Relaxed structures: Ge0.875Sn0.125/Si0.25Ge0.75 on Ge(001)

Each layer is strained to the substrate's lattice, and an alloy is one quasirandom cell.

A superlattice of the two layers (Ge81Si10Sn5), relaxed in r2SCAN:
96
Lattice="7.9903 0 0 0 7.9903 0 0 0 34.2091" pbc="T T T"
Ge 7.967 4.023 0.747
Ge 4.009 0.023 0.784
Ge 4.019 3.968 0.76
Ge 7.982 7.955 0.772
Ge 1.987 4.022 2.125
Ge 6.005 3.998 2.212
Ge 1.989 7.96 2.183
Ge 6.007 7.977 2.218
Ge 1.912 2.024 3.498
Ge 6.083 1.993 3.612
Ge 2.017 5.959 3.619
Ge 5.979 5.986 3.667
Ge 0.025 5.969 5.04
Ge 0.056 2.018 5.053
Sn 3.946 2.012 5.063
Ge 3.974 5.96 5.111
Ge 0.105 7.977 6.423
Ge 0.029 4.007 6.516
Ge 3.87 7.911 6.55
Ge 3.978 4.054 6.641
Sn 6.021 0.05 7.943
Ge 1.965 4.028 8.042
Ge 6.035 3.968 7.96
Ge 1.948 7.949 8.029
Ge 1.914 1.993 9.409
Ge 6.091 2.095 9.484
Ge 1.972 5.989 9.535
Sn 5.992 5.921 9.626
Ge 0.029 2.023 10.968
Sn 3.981 2.017 10.973
Ge 0.106 5.981 11.074
Ge 3.87 5.975 11.091
Ge 0.024 0.011 12.419
Ge 0.051 3.995 12.46
Ge 3.971 7.931 12.527
Ge 3.945 4.055 12.57
Ge 1.962 0.001 13.922
Ge 6.028 4.032 13.875
Ge 6.027 7.957 13.868
Ge 1.96 4.001 13.978
Ge 6.075 1.997 15.234
Ge 1.913 1.985 15.332
Ge 1.97 6.011 15.384
Ge 6.021 5.998 15.357
Sn 4.025 1.994 16.797
Ge 7.959 1.99 16.778
Ge 4.002 6.002 16.779
Ge 7.983 6.005 16.819
Ge 7.971 0.011 18.237
Ge 7.978 3.989 18.208
Ge 4.009 4.092 18.286
Ge 4.016 7.898 18.302
Ge 1.979 4.005 19.642
Ge 6.015 4.04 19.68
Ge 1.986 7.985 19.657
Ge 6.007 7.951 19.714
Ge 2.021 2.006 21.072
Ge 5.97 2.014 21.079
Ge 1.965 5.989 21.062
Si 6.023 5.981 21.09
Ge 4.014 5.959 22.421
Ge 0 2.004 22.492
Si 3.996 2.031 22.457
Ge 7.97 5.986 22.494
Ge 4.004 0.019 23.791
Si 3.975 3.979 23.814
Si 7.984 7.984 23.837
Si 0.019 4 23.859
Si 2.007 3.998 25.159
Ge 5.982 4.02 25.187
Ge 1.981 7.986 25.182
Ge 6.012 7.963 25.213
Ge 1.996 2.031 26.555
Ge 5.996 2.003 26.584
Ge 2.025 5.958 26.57
Si 5.968 5.984 26.595
Si 4.017 5.985 27.941
Ge 0.004 2.009 27.986
Ge 3.993 2.002 27.971
Ge 7.969 5.978 27.957
Ge 4.006 4.028 29.349
Ge 3.996 7.954 29.333
Ge 7.984 3.999 29.403
Ge 0.001 7.983 29.374
Ge 2.017 3.999 30.779
Ge 5.977 4.017 30.807
Ge 2.013 7.982 30.769
Ge 5.979 7.963 30.776
Ge 2.035 1.992 32.198
Ge 5.959 1.984 32.196
Ge 2.012 5.993 32.186
Si 5.981 6 32.161
Ge 7.951 5.997 33.526
Si 4.003 1.988 33.597
Ge 7.987 1.988 33.587
Ge 4.037 5.998 33.578
